Relaxed surfaces of ScZr2Ge3 (Cmcm)

Miller indices refer to the conventional cell with roughly a = 3.9 Å, b = 10.1 Å, c = 11.6 Å. A slab's termination, or an adsorbate's site, needn't be the most stable one. Unless it was free, the lattice is the bulk crystal's, which may come from another functional.

A (010) slab (18 Ge, 6 Sc and 12 Zr atoms), relaxed in r2SCAN:
36
Lattice="3.8753 0 0 0 11.5434 0 0 0 27.9073" pbc="T T F"
Ge 1.938 8.658 7.486
Sc 0 2.886 7.597
Zr 0 6.773 7.695
Zr 0 10.542 7.695
Ge 1.938 0.982 7.782
Ge 1.938 4.79 7.782
Ge 1.938 2.886 9.817
Ge 1.938 6.761 9.822
Ge 1.938 10.554 9.822
Zr 0 0.961 10.26
Zr 0 4.811 10.26
Sc 0 8.658 10.262
Sc 1.938 2.886 12.556
Zr 1.938 6.712 12.574
Zr 1.938 10.603 12.574
Ge 0 0.984 13.024
Ge 0 4.788 13.024
Ge 0 8.658 13.01
Ge 0 2.886 14.898
Ge 0 6.755 14.883
Ge 0 10.56 14.883
Zr 1.938 0.94 15.334
Zr 1.938 4.832 15.334
Sc 1.938 8.658 15.351
Sc 0 2.886 17.645
Zr 0 6.733 17.648
Zr 0 10.582 17.648
Ge 1.938 0.989 18.085
Ge 1.938 4.783 18.085
Ge 1.938 8.658 18.091
Ge 1.938 6.753 20.125
Ge 1.938 10.562 20.125
Zr 0 1.001 20.213
Zr 0 4.771 20.213
Sc 0 8.658 20.31
Ge 1.938 2.886 20.421

A (010) slab (18 Ge, 6 Sc and 12 Zr atoms), relaxed in r2SCAN:
36
Lattice="3.8753 0 0 0 11.5434 0 0 0 28.3619" pbc="T T F"
Ge 0 2.886 7.508
Ge 0 6.709 7.506
Ge 0 10.606 7.506
Zr 1.938 0.963 7.941
Zr 1.938 4.808 7.941
Sc 1.938 8.658 7.855
Sc 0 2.886 10.259
Zr 0 6.735 10.261
Zr 0 10.58 10.261
Ge 1.938 0.969 10.709
Ge 1.938 4.802 10.709
Ge 1.938 8.658 10.658
Ge 1.938 2.886 12.601
Ge 1.938 6.75 12.583
Ge 1.938 10.565 12.583
Zr 0 0.954 13.026
Zr 0 4.818 13.026
Sc 0 8.658 13.028
Sc 1.938 2.886 15.334
Zr 1.938 6.726 15.336
Zr 1.938 10.589 15.336
Ge 0 0.978 15.779
Ge 0 4.794 15.779
Ge 0 8.658 15.761
Ge 0 2.886 17.704
Ge 0 6.741 17.653
Ge 0 10.574 17.653
Zr 1.938 0.963 18.101
Zr 1.938 4.808 18.101
Sc 1.938 8.658 18.103
Zr 0 6.735 20.421
Zr 0 10.58 20.421
Sc 0 2.886 20.507
Ge 1.938 0.938 20.856
Ge 1.938 4.834 20.856
Ge 1.938 8.658 20.854

A (113) slab (24 Ge, 8 Sc and 16 Zr atoms), relaxed in r2SCAN:
48
Lattice="5.4166 0 0 -1.2578 15.8465 0 0 0 23.7805" pbc="T T F"
Ge 0.066 1.97 7.396
Ge 1.434 7.26 7.401
Ge 2.847 12.509 7.402
Sc 4.012 15.106 7.736
Zr 1.229 4.541 7.811
Zr 2.6 9.842 7.811
Ge 3.866 3.862 8.029
Ge -0.18 9.159 8.008
Ge 1.225 14.433 8.063
Zr 2.658 1.389 8.323
Sc 4.035 6.675 8.268
Zr 0.03 11.927 8.297
Zr -0.105 2.073 10.237
Ge 0.105 4.845 10.216
Ge 1.484 10.135 10.233
Sc 2.678 12.646 10.232
Ge 2.859 15.398 10.171
Zr 1.287 7.376 10.255
Sc 2.694 4.175 10.801
Zr 4.104 9.427 10.806
Zr 0.065 14.745 10.834
Ge 2.454 1.433 11.034
Ge 3.842 6.687 10.991
Ge -0.208 11.989 11
Ge 1.576 12.905 12.746
Ge 4.238 2.349 12.78
Ge 0.188 7.651 12.789
Zr 2.708 15.44 12.947
Zr -0.074 4.911 12.975
Sc 1.336 10.163 12.979
Sc 1.352 1.692 13.548
Ge 2.546 4.203 13.547
Zr 2.744 6.962 13.526
Zr 4.135 12.265 13.544
Ge 3.925 9.493 13.564
Ge -0.086 14.786 13.609
Zr 4 2.411 15.484
Sc -0.005 7.664 15.513
Zr 1.373 12.95 15.457
Ge 1.547 15.752 15.717
Ge 4.211 5.179 15.773
Ge 0.164 10.476 15.751
Zr 1.43 4.496 15.969
Zr 2.801 9.797 15.969
Sc 4.177 15.079 16.045
Ge 1.183 1.829 16.379
Ge 2.596 7.078 16.379
Ge 3.965 12.368 16.384

A (103) slab (48 Ge, 16 Sc and 32 Zr atoms), relaxed in r2SCAN:
96
Lattice="10.1164 0 0 0 16.3832 0 0 0 24.5839" pbc="T T F"
Ge 4.155 2.18 7.455
Ge 0.863 4.885 7.46
Ge 4.175 7.602 7.451
Ge 0.903 10.371 7.455
Ge 4.195 13.076 7.46
Ge 0.883 15.794 7.451
Zr 3.591 4.82 7.744
Sc 1.444 7.553 7.682
Zr 1.467 13.012 7.744
Sc 3.614 15.745 7.682
Zr 1.458 2.104 7.751
Zr 3.6 10.296 7.751
Ge 6.009 0.737 8.532
Ge 9.156 3.474 8.52
Ge 6 6.193 8.535
Ge 9.166 8.928 8.532
Ge 6.019 11.665 8.52
Ge 9.175 14.384 8.535
Sc 8.739 0.721 8.868
Zr 6.383 3.465 8.887
Zr 8.749 6.186 8.936
Sc 6.435 8.913 8.868
Zr 8.792 11.656 8.887
Zr 6.426 14.378 8.936
Sc 3.648 2.087 10.263
Zr 1.376 4.837 10.277
Zr 3.646 7.549 10.287
Ge 0.887 7.582 10.331
Sc 1.41 10.279 10.263
Zr 3.683 13.029 10.277
Zr 1.412 15.74 10.287
Ge 4.171 15.773 10.331
Ge 0.915 2.102 10.363
Ge 4.136 4.832 10.372
Ge 4.143 10.293 10.363
Ge 0.922 13.023 10.372
Zr 6.454 0.746 11.52
Sc 8.698 3.482 11.5
Zr 6.451 6.23 11.494
Zr 8.72 8.937 11.52
Sc 6.476 11.673 11.5
Zr 8.724 14.422 11.494
Ge 9.193 0.756 11.561
Ge 5.996 3.475 11.574
Ge 9.194 6.193 11.618
Ge 5.982 8.948 11.561
Ge 9.179 11.667 11.574
Ge 5.98 14.384 11.618
Ge 4.136 2.115 12.966
Ge 0.937 4.833 13.01
Ge 4.135 7.552 13.023
Ge 0.922 10.307 12.966
Ge 4.121 13.025 13.01
Ge 0.924 15.744 13.023
Zr 1.392 2.078 13.09
Sc 3.64 4.827 13.084
Zr 1.396 7.562 13.064
Zr 3.666 10.27 13.09
Sc 1.418 13.018 13.084
Zr 3.662 15.754 13.064
Ge 9.194 3.477 14.212
Ge 5.974 6.206 14.221
Ge 5.98 11.668 14.212
Ge 9.201 14.398 14.221
Ge 5.945 0.727 14.253
Zr 8.704 0.759 14.297
Zr 6.434 3.471 14.307
Sc 8.706 6.221 14.321
Ge 9.229 8.918 14.253
Zr 6.47 8.951 14.297
Zr 8.741 11.662 14.307
Sc 6.468 14.413 14.321
Zr 3.691 2.122 15.648
Zr 1.367 10.313 15.648
Zr 1.325 4.844 15.697
Sc 3.681 7.587 15.716
Zr 3.734 13.035 15.697
Sc 1.377 15.778 15.716
Ge 0.942 2.115 16.049
Ge 4.117 10.307 16.049
Ge 4.098 4.835 16.064
Ge 0.951 7.572 16.052
Ge 0.96 13.026 16.064
Ge 4.108 15.763 16.052
Zr 8.649 3.488 16.84
Zr 6.516 6.204 16.833
Zr 6.525 11.679 16.84
Zr 8.658 14.395 16.833
Sc 6.502 0.755 16.902
Sc 8.673 8.947 16.902
Ge 9.233 0.706 17.133
Ge 5.922 3.424 17.124
Ge 9.213 6.128 17.129
Ge 5.942 8.898 17.133
Ge 9.253 11.615 17.124
Ge 5.962 14.32 17.129

A (001) slab (6 Ge, 2 Sc and 4 Zr atoms), relaxed in r2SCAN with the first 4 atoms held:
12
Lattice="3.8753 0 0 1.9376 5.0582 0 0 0 24.6387" pbc="T T F"
Zr 1.938 3.663 11.338
Ge 1.938 0.906 11.367
Sc 3.875 1.39 13.272
Ge 3.875 4.111 13.272
Ge 1.938 0.625 7.398
Sc 1.938 3.575 7.57
Zr 3.875 1.325 9.407
Ge 3.875 4.103 9.389
Ge 1.938 0.893 15.157
Zr 1.938 3.657 15.264
Zr 3.875 1.45 16.944
Ge 3.875 4.404 17.244
